Relaxed surfaces of Ta5Si3 (I4/mcm)

Miller indices refer to the conventional cell with roughly a = 9.9 Å, c = 5.1 Å. A slab's termination, or an adsorbate's site, needn't be the most stable one. Unless it was free, the lattice is the bulk crystal's, which may come from another functional.

A (210) slab (30 Si and 50 Ta atoms), relaxed in r2SCAN:
80
Lattice="5.0942 0 0 0 22.2654 0 0 0 25.2784" pbc="T T F"
Si 0 17.836 7.52
Ta 2.547 9.598 7.694
Ta 2.547 12.591 7.777
Si 0 0.677 8.072
Ta 2.547 2.225 8.105
Si 1.323 4.504 8.055
Si 3.771 4.504 8.055
Si 0 8.163 8.095
Ta 1.286 15.655 8.319
Ta 3.808 15.655 8.319
Ta 0 20.318 8.256
Ta 0 10.785 8.411
Ta 2.547 6.813 8.531
Si 0 13.374 8.479
Ta 2.547 18.443 8.705
Ta 2.547 21.734 8.852
Ta 0 2.82 9.679
Ta 0 6.029 9.756
Si 2.547 11.082 9.76
Ta 0 17.761 10.199
Ta 2.547 13.675 10.318
Ta 2.547 4.13 10.446
Ta 1.271 8.884 10.407
Ta 3.824 8.884 10.407
Si 1.285 20.047 10.437
Si 3.81 20.047 10.437
Si 2.547 1.484 10.486
Si 2.547 16.377 10.456
Ta 0 0.053 10.713
Ta 0 11.804 10.935
Ta 0 14.988 10.964
Si 2.547 6.686 11.119
Si 0 4.415 11.84
Ta 2.547 18.43 12.042
Ta 2.547 21.663 12.088
Ta 2.547 11.08 12.341
Ta 0 6.974 12.534
Ta 1.269 2.227 12.639
Ta 3.825 2.227 12.639
Si 0 9.684 12.579
Si 1.286 13.359 12.639
Si 3.808 13.359 12.639
Si 0 17.035 12.699
Ta 0 19.744 12.744
Ta 2.547 15.639 12.937
Ta 2.547 5.055 13.191
Ta 2.547 8.289 13.237
Si 0 0.038 13.438
Si 2.547 20.032 14.16
Ta 0 11.73 14.314
Ta 0 14.915 14.344
Ta 0 4.4 14.565
Ta 2.547 0.323 14.832
Si 2.547 2.969 14.793
Si 1.285 6.671 14.841
Si 3.81 6.671 14.841
Si 2.547 10.342 14.822
Ta 1.271 17.834 14.872
Ta 3.824 17.834 14.872
Ta 2.547 13.043 14.96
Ta 0 8.958 15.08
Si 2.547 15.636 15.519
Ta 0 20.69 15.522
Ta 0 1.633 15.599
Ta 2.547 4.984 16.427
Ta 2.547 8.276 16.573
Ta 2.547 19.906 16.747
Si 0 13.344 16.8
Ta 0 15.933 16.867
Ta 0 6.401 17.023
Ta 1.286 11.063 16.959
Ta 3.808 11.063 16.959
Ta 2.547 2.228 17.174
Si 0 3.776 17.206
Si 0 18.555 17.183
Si 1.323 22.215 17.223
Si 3.771 22.215 17.223
Ta 2.547 14.127 17.502
Ta 2.547 17.12 17.584
Si 0 8.882 17.759

A (211) slab (24 Si and 40 Ta atoms), relaxed in r2SCAN:
64
Lattice="7.4875 0 0 -2.5994 10.0602 0 0 0 27.8434" pbc="T T F"
Ta 5.423 3.9 7.807
Si -0.41 5.863 7.935
Ta -0.106 8.538 7.887
Ta 4.63 0.63 7.99
Ta 4.69 6.983 7.958
Si 2.038 1.043 8.354
Si 3.257 5.01 8.931
Si 2.396 8.394 8.877
Ta 4.81 9.596 8.946
Ta 0.885 3.765 9.011
Si 6.382 2.128 9.376
Ta 3.794 2.428 9.658
Si -1.272 7.524 9.849
Ta 1.091 6.438 10.071
Ta 5.671 4.98 10.176
Ta 0.211 9.583 10.428
Ta 3.785 7.158 10.767
Ta 5.527 0.218 11.03
Ta 0.948 1.726 10.982
Ta 2.874 4.144 11.391
Si -2.181 9.209 11.445
Si 0.27 4.456 11.672
Si 3.315 1.684 12.211
Ta 5.665 2.908 12.198
Ta -0.778 7.17 12.348
Si 1.595 8.355 12.258
Si 4.616 5.597 12.784
Si 7.054 0.863 13.087
Ta 2.004 5.872 13.08
Ta 3.927 8.376 13.508
Ta -0.657 9.874 13.486
Ta 1.086 2.925 13.681
Ta 4.668 0.497 14.162
Ta -0.772 5.106 14.335
Ta 3.812 3.607 14.358
Si 6.188 2.558 14.756
Ta 1.151 7.609 14.764
Si -1.461 7.885 15.06
Ta 3.933 6.311 15.495
Ta 0.09 0.514 15.646
Si 2.44 1.737 15.633
Si 1.56 5.127 15.585
Si 2.885 9.026 16.171
Si 5.336 4.273 16.398
Ta 0.281 9.338 16.452
Ta 0.228 3.204 16.813
Ta 4.806 1.695 16.862
Ta -0.63 6.324 17.077
Ta 2.944 3.899 17.416
Ta 4.971 8.502 17.668
Ta 2.064 7.044 17.772
Si 4.427 5.958 17.994
Ta 1.961 0.994 18.185
Si 6.86 1.294 18.467
Ta 2.271 9.717 18.832
Ta 5.832 3.885 18.898
Si -0.102 8.471 18.912
Si 0.759 5.088 18.966
Si 3.717 2.378 19.489
Ta 1.124 2.792 19.853
Ta -1.535 6.499 19.886
Si 3.566 7.619 19.909
Ta 3.261 4.944 19.956
Ta -2.268 9.582 20.037

A (312) slab (36 Si and 60 Ta atoms), relaxed in r2SCAN:
96
Lattice="7.4875 0 0 -3.4659 17.032 0 0 0 26.9995" pbc="T T F"
Si -0.491 12.46 7.46
Ta -0.938 9.963 7.898
Ta 1.812 11.269 8.007
Ta 2.753 1.592 8.278
Si 0.55 0.173 8.442
Si 4.974 2.83 8.353
Ta 3.992 8.791 8.41
Ta 5.455 0.013 8.519
Ta 4.56 11.815 8.686
Ta 1.046 14.249 8.733
Si 1.186 8.858 8.764
Si 4.095 6.255 9.019
Ta -1.051 7.421 9.196
Si -1.391 13.796 9.329
Si 0.405 5.115 9.374
Ta -0.133 2.556 9.452
Ta 3.748 14.909 9.475
Ta 2.775 3.978 9.715
Ta -0.781 16.287 9.718
Ta -0.003 11.59 10.035
Si 5.44 9.901 10.279
Si 2.44 12.698 10.269
Ta 1.945 6.992 10.388
Ta 2.86 10.053 10.424
Ta 4.613 1.463 10.537
Ta 5.532 4.573 10.465
Si 1.986 1.802 10.903
Si 1.571 15.969 10.896
Ta 7.356 0.22 11.137
Ta 4.656 7.602 11.352
Ta 4.81 12.472 11.441
Si -0.411 6.436 11.487
Ta 0.096 9.034 11.521
Si -2.183 15.044 11.576
Ta 0.181 13.916 11.7
Ta 0.947 4.27 11.954
Si 6.353 2.68 12.165
Si 3.29 5.489 12.157
Ta 3.752 2.903 12.509
Ta 2.016 11.409 12.506
Ta 2.932 14.461 12.549
Ta -0.658 16.934 12.585
Si 2.447 8.814 12.759
Si -0.611 11.68 12.873
Ta 4.805 10.04 12.981
Ta 5.511 0.455 13.392
Ta 5.66 5.245 13.368
Si -1.269 7.838 13.435
Ta 0.961 1.924 13.632
Ta 1.11 6.713 13.607
Si -3.063 16.363 13.565
Ta -1.65 14.16 14.019
Si 3.766 12.52 14.127
Si 0.708 15.387 14.24
Ta 3.813 7.267 14.415
Ta 2.869 4.266 14.49
Ta 0.223 9.74 14.451
Ta 1.139 12.792 14.493
Si 3.331 1.679 14.842
Si 0.268 4.489 14.834
Ta 5.674 2.899 15.046
Ta 2.974 10.285 15.3
Si 5.338 9.156 15.424
Si 7.032 0.733 15.512
Ta 3.059 15.167 15.478
Ta -1.655 11.728 15.558
Ta -1.5 16.598 15.647
Ta -0.735 6.949 15.862
Si 4.635 5.367 16.097
Si 1.585 8.232 16.103
Ta 1.089 2.596 16.535
Ta 2.008 5.705 16.462
Ta 4.676 0.177 16.611
Ta 0.295 14.148 16.576
Si 0.715 11.503 16.731
Si -2.285 14.299 16.72
Ta 3.158 12.611 16.965
Ta 3.846 3.191 17.285
Ta 3.936 7.914 17.281
Ta -0.733 4.613 17.547
Ta -0.593 9.292 17.524
Si 6.216 2.054 17.626
Si 4.546 10.404 17.67
Ta -3.281 16.779 17.804
Si 2.526 0.914 17.98
Si 1.969 15.342 18.235
Ta 2.109 9.952 18.266
Ta -1.405 12.385 18.314
Ta 1.166 7.156 18.48
Si 1.647 4.338 18.647
Si -1.417 6.995 18.557
Ta -0.837 15.41 18.589
Ta 3.868 5.576 18.721
Ta 1.343 12.932 18.992
Ta 4.093 14.238 19.101
Si 3.646 11.741 19.54

A (310) slab (24 Si and 40 Ta atoms), relaxed in r2SCAN with the first 25 atoms held:
64
Lattice="5.0942 0 0 2.5471 15.744 0 0 0 27.0044" pbc="T T F"
Ta 2.547 7.699 11.4
Ta 5.094 14.436 11.493
Ta 1.274 1.574 11.666
Ta 3.821 1.574 11.666
Ta 2.547 4.457 11.839
Ta 5.094 11.194 11.931
Ta 2.547 12.612 12.404
Si 2.547 9.98 12.732
Si 2.547 15.236 12.707
Si 1.274 6.298 13.24
Si 3.821 6.298 13.24
Ta 5.094 8.611 13.223
Ta 5.094 3.985 13.257
Si 2.547 2.615 13.748
Si 5.094 13.103 13.773
Ta 5.094 15.727 14.076
Ta 5.094 1.401 14.548
Ta 2.547 8.138 14.641
Ta 3.821 11.021 14.814
Ta 6.368 11.021 14.814
Ta 2.547 13.904 14.987
Ta 2.547 4.896 15.08
Ta 5.094 6.315 15.553
Si 5.094 3.682 15.881
Si 5.094 8.939 15.855
Si 2.547 15.074 7.398
Si 2.547 9.991 7.507
Ta 2.547 12.563 7.896
Ta 5.094 14.061 8.274
Ta 5.094 4.95 8.519
Ta 3.835 7.95 8.637
Ta 6.353 7.95 8.637
Ta 5.094 10.772 8.625
Ta 5.094 1.703 8.786
Si 2.547 5.737 9.209
Ta 2.547 3.168 9.391
Si 2.547 0.562 9.567
Si 3.846 12.611 10.083
Si 6.342 12.611 10.083
Ta 2.547 14.93 10.069
Ta 2.547 10.31 10.173
Si 5.094 3.605 10.628
Si 5.094 8.958 10.651
Ta 5.094 6.269 10.911
Ta 2.547 2.298 16.303
Si 1.254 0.014 16.39
Si 3.84 0.014 16.39
Ta 5.094 13.469 16.44
Si 2.547 12.072 16.839
Si 2.547 6.829 16.874
Ta 2.547 9.446 17.22
Ta 5.094 10.839 17.82
Ta 5.094 1.842 17.886
Ta 1.286 4.75 17.899
Ta 3.808 4.75 17.899
Ta 5.094 7.624 18.148
Ta 2.547 14.295 18.198
Ta 2.547 0.054 18.588
Si 2.547 2.63 18.931
Si 5.094 13.197 19.134
Ta 2.547 11.661 19.284
Ta 2.547 7.098 19.358
Si 3.78 9.378 19.626
Si 6.409 9.378 19.626
